Relaxed structures: P-3m1 MgI2(01-11) on P-4m2 Si3Ge(112) [diamond structure (110)]

4 cells of MgI2(01-11) on 3 of Si3Ge(112), with [10-1-1] along [20-1]; the film is strained by +3.8% and −4.9% in the plane and +0.8% along its normal. The learned potential PET-MAD placed the film on the substrate, for up to three pairs of terminations. DFT then relaxed up to 6 Å on each side of the interface, with the rest of the substrate held and the rest of the film rigid, and the same atoms of each slab alone.

The interface (36 Ge, 12 H, 48 I, 24 Mg and 108 Si atoms), relaxed in r2SCAN+rVV10:
228
Lattice="5.4703 7.7543 0 -10.9406 7.7543 0 0 0 56" pbc="T T F"
H -1.89 1.839 6.824
H -4.942 3.796 6.81
H 0.528 3.796 6.81
H -7.316 5.804 6.794
H -1.846 5.804 6.794
H 3.625 5.804 6.794
H -10.456 7.722 6.837
H -4.986 7.722 6.837
H 0.485 7.722 6.837
H -7.36 9.593 6.824
H -1.89 9.593 6.824
H -4.942 11.55 6.81
Si -4.063 3.798 8.018
Si 1.407 3.798 8.018
Ge -2.754 5.775 8.034
Ge 2.717 5.775 8.034
Si -4.063 11.552 8.018
Ge -2.753 13.53 8.034
Si -9.588 7.719 8.053
Si -4.117 7.719 8.053
Si 1.353 7.719 8.053
Si -8.218 9.62 8.051
Si -2.747 9.62 8.051
Si 2.723 9.62 8.051
Si -1.355 1.853 9.938
Ge 0.006 3.818 9.946
Si -6.826 9.607 9.938
Si -1.355 9.607 9.938
Ge -5.465 11.573 9.946
Ge 0.006 11.573 9.946
Si -6.844 5.774 9.973
Si -1.374 5.774 9.973
Si -5.474 7.686 9.966
Si -0.004 7.686 9.966
Si -6.844 13.529 9.973
Si -5.474 15.441 9.966
Si -4.105 3.836 11.913
Si 1.366 3.836 11.913
Si -2.733 5.747 11.894
Si 2.737 5.747 11.894
Si -9.567 7.663 11.87
Si -4.097 7.663 11.87
Si 1.374 7.663 11.87
Ge -8.206 9.629 11.889
Ge -2.736 9.629 11.889
Ge 2.735 9.629 11.889
Si -4.105 11.59 11.913
Si -2.733 13.502 11.894
Si -1.368 1.885 13.845
Si 0 3.805 13.826
Si -6.838 5.724 13.807
Si -1.368 5.724 13.807
Ge -5.47 7.682 13.826
Ge 0 7.682 13.826
Si -6.838 9.64 13.845
Si -1.368 9.64 13.845
Si -5.47 11.559 13.826
Si 0 11.559 13.826
Si -6.838 13.478 13.807
Ge -5.47 15.436 13.826
Si -4.103 3.794 15.746
Si 1.368 3.794 15.746
Si -4.103 11.549 15.746
Ge -2.735 5.752 15.765
Ge 2.735 5.752 15.765
Si -9.573 7.71 15.784
Si -4.103 7.71 15.784
Si 1.368 7.71 15.784
Si -8.205 9.629 15.765
Si -2.735 9.629 15.765
Si 2.735 9.629 15.765
Ge -2.735 13.507 15.765
Si -1.368 1.865 17.684
Ge 0 3.823 17.703
Si -6.838 5.781 17.723
Si -1.368 5.781 17.723
Si -5.47 7.7 17.703
Si 0 7.7 17.703
Si -6.838 9.619 17.684
Si -1.368 9.619 17.684
Ge -5.47 11.577 17.703
Ge 0 11.577 17.703
Si -6.838 13.535 17.723
Si -5.47 15.454 17.703
Si -2.735 5.77 19.642
Si 2.735 5.77 19.642
Si -9.573 7.69 19.623
Si -4.103 7.69 19.623
Si 1.368 7.69 19.623
Ge -8.205 9.648 19.642
Ge -2.735 9.648 19.642
Ge 2.735 9.648 19.642
Si -2.735 13.525 19.642
Si -4.103 3.851 19.661
Si 1.368 3.851 19.661
Si -4.103 11.605 19.661
Si -1.368 1.922 21.6
Si 0 3.841 21.581
Si -6.838 5.76 21.561
Si -1.368 5.76 21.561
Ge -5.47 7.718 21.581
Ge 0 7.718 21.581
Si -6.838 9.676 21.6
Si -1.368 9.676 21.6
Si -5.47 11.595 21.581
Si 0 11.595 21.581
Si -6.838 13.514 21.561
Ge -5.47 15.472 21.581
Si -4.103 3.831 23.5
Si 1.368 3.831 23.5
Ge -2.735 5.788 23.519
Ge 2.735 5.789 23.519
Si -9.573 7.746 23.538
Si -4.103 7.746 23.538
Si 1.368 7.746 23.538
Si -8.205 9.666 23.519
Si -2.735 9.666 23.519
Si 2.735 9.666 23.519
Si -4.103 11.585 23.5
Ge -2.735 13.543 23.519
Si -1.37 1.906 25.444
Ge -0.019 3.884 25.442
Si -6.826 9.64 25.405
Si -1.341 9.608 25.433
Ge -5.473 11.596 25.429
Si -5.481 15.49 25.436
Si -6.793 5.79 25.46
Si -1.403 5.822 25.496
Si -5.451 7.726 25.507
Si 0.026 7.7 25.484
Ge 0.033 11.575 25.5
Si -6.833 13.569 25.482
Si -9.592 7.751 27.329
Ge -8.233 9.699 27.284
Si -4.034 11.575 27.328
Si -2.792 13.563 27.316
Si 1.348 3.896 27.377
Si 2.772 5.782 27.442
Si 1.383 7.693 27.428
Ge -2.75 9.577 27.407
Ge 2.768 9.633 27.448
Si -4.077 3.839 27.487
Si -2.771 5.796 27.451
Si -4.219 7.674 27.554
Si -6.635 5.809 28.95
Si -1.02 9.631 29.001
Si -5.537 11.454 29.09
Si -6.457 13.631 29.126
Si -1.033 1.839 29.163
Si -1.228 5.755 29.223
Si 0.149 3.842 29.399
Si -7.12 9.764 29.351
Si -5.402 3.872 29.485
Ge -10.467 7.739 29.562
Ge 0.206 7.657 29.567
Ge -5.647 7.857 29.604
Mg 2.104 3.285 31.094
I -4.074 11.017 31.15
I -2.716 6.075 31.368
I -2.207 1.95 31.568
I 3.704 5.657 31.599
Mg -4.49 3.819 32.044
Mg 1.393 7.425 32.036
Mg -5.761 8.057 32.276
I -6.762 5.426 32.803
I -0.562 9.251 32.945
I -8.375 9.034 32.98
I 0.471 4.978 33.145
I -3.699 4.129 35.029
I 2.818 7.945 34.974
I -4.943 8.181 35.033
I -6.586 11.995 35.326
Mg -6.163 5.566 35.738
Mg 1.784 5.403 35.774
Mg 0.465 9.378 35.783
Mg -7.672 9.493 35.818
I -8.77 6.83 36.111
I -2.054 10.797 36.142
I 0.571 2.822 36.214
I -0.825 6.841 36.212
I -5.857 5.647 38.701
I 2.348 5.647 38.701
I -7.225 9.524 38.701
I 0.98 9.524 38.701
Mg 1.089 3.115 38.999
Mg -8.483 6.992 38.999
Mg -0.278 6.992 38.999
Mg -1.646 10.869 38.999
I -0.169 0.581 39.296
I -1.536 4.458 39.296
I -2.904 8.336 39.296
I -4.271 12.213 39.296
I 1.412 3.291 41.913
I -8.161 7.168 41.913
I 0.044 7.168 41.913
I -1.323 11.045 41.913
Mg 0.154 0.759 42.212
Mg -1.214 4.636 42.212
Mg -2.581 8.513 42.212
Mg -3.949 12.39 42.212
I -2.472 2.103 42.509
I -3.84 5.98 42.509
I -5.207 9.857 42.509
I -6.575 13.734 42.509
I 0.473 0.884 45.128
I -0.895 4.761 45.128
I -2.262 8.638 45.128
I -3.63 12.516 45.128
Mg -2.116 2.189 45.422
Mg -3.484 6.066 45.422
Mg -4.851 9.943 45.422
Mg -6.219 13.82 45.422
I -4.766 3.484 45.581
I -6.133 7.361 45.581
I 2.072 7.361 45.581
I -7.501 11.238 45.581
I -1.857 2.276 48.324
I -3.224 6.153 48.324
I -4.592 10.03 48.324
I -5.96 13.908 48.324
Mg -4.585 3.566 48.407
Mg -5.953 7.443 48.407
Mg 2.252 7.443 48.407
Mg -7.321 11.32 48.407
I -6.878 4.957 49.232
I 1.328 4.957 49.232
I -8.245 8.834 49.232
I -0.04 8.834 49.232

The strained slab of P-3m1 MgI2(01-11) alone (48 I and 24 Mg atoms), relaxed in r2SCAN+rVV10:
72
Lattice="5.4703 7.7543 0 -10.9406 7.7543 0 0 0 30.72" pbc="T T F"
I -1.445 2.781 6.733
I -2.814 6.662 6.736
I -4.181 10.535 6.733
I -5.549 14.413 6.733
Mg -3.738 4.175 7.561
I -6.465 5.461 7.642
I 1.742 5.462 7.641
Mg -5.107 8.05 7.559
Mg 3.099 8.051 7.559
I -7.831 9.339 7.641
I 0.375 9.339 7.642
Mg -6.474 11.928 7.556
I -3.547 4.263 10.387
I -4.914 8.141 10.384
I 3.292 8.143 10.384
I -6.28 12.018 10.381
Mg -6.197 5.559 10.537
Mg 2.01 5.56 10.536
Mg -7.564 9.437 10.537
Mg 0.641 9.435 10.538
I 0.789 2.99 10.838
I -8.785 6.866 10.838
I -0.579 6.863 10.839
I -1.948 10.741 10.838
I -5.848 5.64 13.457
I 2.357 5.64 13.457
I -7.215 9.517 13.457
I 0.99 9.517 13.457
Mg 1.099 3.109 13.755
Mg -8.474 6.986 13.755
Mg -0.268 6.986 13.755
Mg -1.636 10.863 13.755
I -0.159 0.575 14.052
I -1.527 4.452 14.052
I -2.894 8.329 14.052
I -4.262 12.206 14.052
I 1.422 3.284 16.669
I -8.151 7.161 16.669
I 0.054 7.161 16.669
I -1.314 11.039 16.669
Mg 0.163 0.753 16.968
Mg -1.204 4.63 16.968
Mg -2.572 8.507 16.968
Mg -3.94 12.384 16.968
I -2.463 2.096 17.264
I -3.83 5.973 17.264
I -5.198 9.85 17.264
I -6.565 13.727 17.264
I 0.482 0.878 19.884
I -0.885 4.755 19.884
I -2.253 8.632 19.884
I -3.621 12.509 19.884
Mg -2.107 2.182 20.178
Mg -3.474 6.059 20.178
Mg -4.842 9.937 20.178
Mg -6.209 13.814 20.178
I -4.756 3.477 20.337
I -6.124 7.354 20.337
I 2.082 7.354 20.337
I -7.491 11.231 20.337
I -1.847 2.27 23.08
I -3.215 6.147 23.08
I -4.583 10.024 23.08
I -5.95 13.901 23.08
Mg -4.576 3.559 23.162
Mg -5.944 7.436 23.162
Mg 2.262 7.436 23.162
Mg -7.311 11.313 23.162
I -6.868 4.951 23.987
I 1.337 4.951 23.987
I -8.236 8.828 23.987
I -0.03 8.828 23.987
